Relaxed surfaces of In2W3O12 (Pbcn)

Miller indices refer to the conventional cell with roughly a = 13.7 Å, b = 9.9 Å, c = 10.0 Å. A slab's termination, or an adsorbate's site, needn't be the most stable one. Unless it was free, the lattice is the bulk crystal's, which may come from another functional.

A (100) slab with H added as an adsorbate (1 H, 8 In, 48 O and 12 W atoms, net moment 1 μB), relaxed in r2SCAN with the first 50 atoms held:
69
Lattice="9.7002 0 0 0 9.7956 0 0 0 27.8112" pbc="T T F"
O 1.707 0.168 6.245
O 7.993 5.066 6.245
O 1.409 2.936 6.904
O 8.292 7.833 6.904
O 8.861 0.988 7.314
O 0.839 5.885 7.314
W 0.964 1.234 7.353
W 8.737 6.132 7.353
In 2.358 4.559 7.782
In 7.342 9.457 7.782
O 4.058 3.269 8.108
O 5.643 8.166 8.108
O 6.066 1.224 8.452
O 3.635 6.121 8.452
O 1.608 0.866 8.981
O 8.092 5.764 8.981
W 5.085 2.449 9.302
W 4.615 7.347 9.302
O 1.697 4.099 9.68
O 8.003 8.997 9.68
O 6.093 3.683 10.071
O 3.607 8.581 10.071
O 4.055 1.707 10.541
O 5.645 6.604 10.541
In 2.433 0.354 10.899
In 7.267 5.252 10.899
O 8.926 3.956 11.183
O 0.774 8.853 11.183
W 0.982 3.713 11.251
W 8.718 8.611 11.251
O 1.294 2.007 11.63
O 8.406 6.904 11.63
O 1.697 4.765 12.484
O 8.003 9.663 12.484
O 6.547 4.765 12.827
O 3.153 9.663 12.827
O 6.144 2.007 13.681
O 3.556 6.904 13.681
W 5.832 3.713 14.06
O 4.076 3.956 14.129
W 3.868 8.611 14.06
O 5.624 8.853 14.129
In 7.283 0.354 14.412
In 2.417 5.252 14.412
O 8.905 1.707 14.77
O 0.795 6.604 14.77
O 1.243 3.683 15.24
O 8.457 8.581 15.24
O 6.547 4.099 15.631
O 3.153 8.997 15.631
W 0.225 2.464 16.009
W 9.462 7.339 16.016
O 3.344 5.753 16.327
O 6.676 0.802 16.43
O 1.216 1.219 16.738
O 8.454 6.117 16.851
O 0.805 8.076 17.226
O 8.95 3.241 17.301
O 4.121 1.377 17.492
In 7.304 4.487 17.522
In 2.474 9.485 17.668
W 5.806 1.23 17.901
W 4.017 6.155 17.936
O 5.733 5.607 18.165
O 4.021 7.951 18.202
O 6.433 2.777 18.515
H 5.283 8.902 18.992
O 3.027 5.43 19.128
O 5.912 9.658 19.137

A (100) slab (8 In, 48 O and 12 W atoms), relaxed in r2SCAN with the first 50 atoms held:
68
Lattice="9.7002 0 0 0 9.7956 0 0 0 27.8112" pbc="T T F"
O 1.707 0.168 6.245
O 7.993 5.066 6.245
O 1.409 2.936 6.904
O 8.292 7.833 6.904
O 8.861 0.988 7.314
O 0.839 5.885 7.314
W 0.964 1.234 7.353
W 8.737 6.132 7.353
In 2.358 4.559 7.782
In 7.342 9.457 7.782
O 4.058 3.269 8.108
O 5.643 8.166 8.108
O 6.066 1.224 8.452
O 3.635 6.121 8.452
O 1.608 0.866 8.981
O 8.092 5.764 8.981
W 5.085 2.449 9.302
W 4.615 7.347 9.302
O 1.697 4.099 9.68
O 8.003 8.997 9.68
O 6.093 3.683 10.071
O 3.607 8.581 10.071
O 4.055 1.707 10.541
O 5.645 6.604 10.541
In 2.433 0.354 10.899
In 7.267 5.252 10.899
O 8.926 3.956 11.183
O 0.774 8.853 11.183
W 0.982 3.713 11.251
W 8.718 8.611 11.251
O 1.294 2.007 11.63
O 8.406 6.904 11.63
O 1.697 4.765 12.484
O 8.003 9.663 12.484
O 6.547 4.765 12.827
O 3.153 9.663 12.827
O 6.144 2.007 13.681
O 3.556 6.904 13.681
W 5.832 3.713 14.06
O 4.076 3.956 14.129
W 3.868 8.611 14.06
O 5.624 8.853 14.129
In 7.283 0.354 14.412
In 2.417 5.252 14.412
O 8.905 1.707 14.77
O 0.795 6.604 14.77
O 1.243 3.683 15.24
O 8.457 8.581 15.24
O 6.547 4.099 15.631
O 3.153 8.997 15.631
W 0.217 2.472 16.026
W 9.483 7.37 16.026
O 6.468 0.877 16.336
O 3.234 5.773 16.335
O 1.199 1.255 16.885
O 8.501 6.153 16.885
O 8.895 3.305 17.214
O 0.805 8.203 17.214
In 7.202 4.591 17.527
In 2.498 9.49 17.527
O 4.013 1.02 17.987
W 5.816 1.259 17.957
O 5.688 5.918 17.989
W 3.884 6.157 17.957
O 6.257 2.961 18.404
O 3.443 7.859 18.4
O 6.55 0.197 19.076
O 3.149 5.096 19.077

A (100) slab (8 In, 48 O and 12 W atoms), relaxed in HSE06+D4 with the first 50 atoms held:
68
Lattice="9.7002 0 0 0 9.7956 0 0 0 27.8112" pbc="T T F"
O 1.707 0.168 6.245
O 7.993 5.066 6.245
O 1.409 2.936 6.904
O 8.292 7.833 6.904
O 8.861 0.988 7.314
O 0.839 5.885 7.314
W 0.964 1.234 7.353
W 8.737 6.132 7.353
In 2.358 4.559 7.782
In 7.342 9.457 7.782
O 4.058 3.269 8.108
O 5.643 8.166 8.108
O 6.066 1.224 8.452
O 3.635 6.121 8.452
O 1.608 0.866 8.981
O 8.092 5.764 8.981
W 5.085 2.449 9.302
W 4.615 7.347 9.302
O 1.697 4.099 9.68
O 8.003 8.997 9.68
O 6.093 3.683 10.071
O 3.607 8.581 10.071
O 4.055 1.707 10.541
O 5.645 6.604 10.541
In 2.433 0.354 10.899
In 7.267 5.252 10.899
O 8.926 3.956 11.183
O 0.774 8.853 11.183
W 0.982 3.713 11.251
W 8.718 8.611 11.251
O 1.294 2.007 11.63
O 8.406 6.904 11.63
O 1.697 4.765 12.484
O 8.003 9.663 12.484
O 6.547 4.765 12.827
O 3.153 9.663 12.827
O 6.144 2.007 13.681
O 3.556 6.904 13.681
W 5.832 3.713 14.06
O 4.076 3.956 14.129
W 3.868 8.611 14.06
O 5.624 8.853 14.129
In 7.283 0.354 14.412
In 2.417 5.252 14.412
O 8.905 1.707 14.77
O 0.795 6.604 14.77
O 1.243 3.683 15.24
O 8.457 8.581 15.24
O 6.547 4.099 15.631
O 3.153 8.997 15.631
W 0.219 2.474 16.012
W 9.482 7.372 16.012
O 6.458 0.879 16.324
O 3.242 5.776 16.324
O 1.194 1.262 16.868
O 8.506 6.16 16.868
O 8.899 3.309 17.189
O 0.801 8.207 17.189
In 7.206 4.599 17.511
In 2.494 9.497 17.511
W 5.809 1.267 17.934
W 3.891 6.165 17.934
O 4.013 1.024 17.959
O 5.687 5.921 17.959
O 6.256 2.963 18.366
O 3.444 7.861 18.366
O 6.54 0.212 19.047
O 3.16 5.11 19.047

A (100) slab with H added as an adsorbate (1 H, 8 In, 48 O and 12 W atoms, net moment 1 μB), relaxed in HSE06+D4 with the first 50 atoms held:
69
Lattice="9.7002 0 0 0 9.7956 0 0 0 27.8112" pbc="T T F"
O 1.707 0.168 6.245
O 7.993 5.066 6.245
O 1.409 2.936 6.904
O 8.292 7.833 6.904
O 8.861 0.988 7.314
O 0.839 5.885 7.314
W 0.964 1.234 7.353
W 8.737 6.132 7.353
In 2.358 4.559 7.782
In 7.342 9.457 7.782
O 4.058 3.269 8.108
O 5.643 8.166 8.108
O 6.066 1.224 8.452
O 3.635 6.121 8.452
O 1.608 0.866 8.981
O 8.092 5.764 8.981
W 5.085 2.449 9.302
W 4.615 7.347 9.302
O 1.697 4.099 9.68
O 8.003 8.997 9.68
O 6.093 3.683 10.071
O 3.607 8.581 10.071
O 4.055 1.707 10.541
O 5.645 6.604 10.541
In 2.433 0.354 10.899
In 7.267 5.252 10.899
O 8.926 3.956 11.183
O 0.774 8.853 11.183
W 0.982 3.713 11.251
W 8.718 8.611 11.251
O 1.294 2.007 11.63
O 8.406 6.904 11.63
O 1.697 4.765 12.484
O 8.003 9.663 12.484
O 6.547 4.765 12.827
O 3.153 9.663 12.827
O 6.144 2.007 13.681
O 3.556 6.904 13.681
W 5.832 3.713 14.06
O 4.076 3.956 14.129
W 3.868 8.611 14.06
O 5.624 8.853 14.129
In 7.283 0.354 14.412
In 2.417 5.252 14.412
O 8.905 1.707 14.77
O 0.795 6.604 14.77
O 1.243 3.683 15.24
O 8.457 8.581 15.24
O 6.547 4.099 15.631
O 3.153 8.997 15.631
W 0.226 2.467 15.997
W 9.458 7.339 16.002
O 3.354 5.754 16.316
O 6.664 0.803 16.416
O 1.207 1.23 16.731
O 8.455 6.121 16.829
O 0.791 8.075 17.208
O 8.951 3.251 17.272
O 4.126 1.395 17.465
In 7.309 4.496 17.504
In 2.464 9.482 17.652
W 5.799 1.238 17.876
W 4.023 6.152 17.916
O 5.737 5.613 18.131
O 4.013 7.938 18.19
O 6.434 2.776 18.48
H 5.273 8.906 18.953
O 3.046 5.411 19.097
O 5.9 9.662 19.099
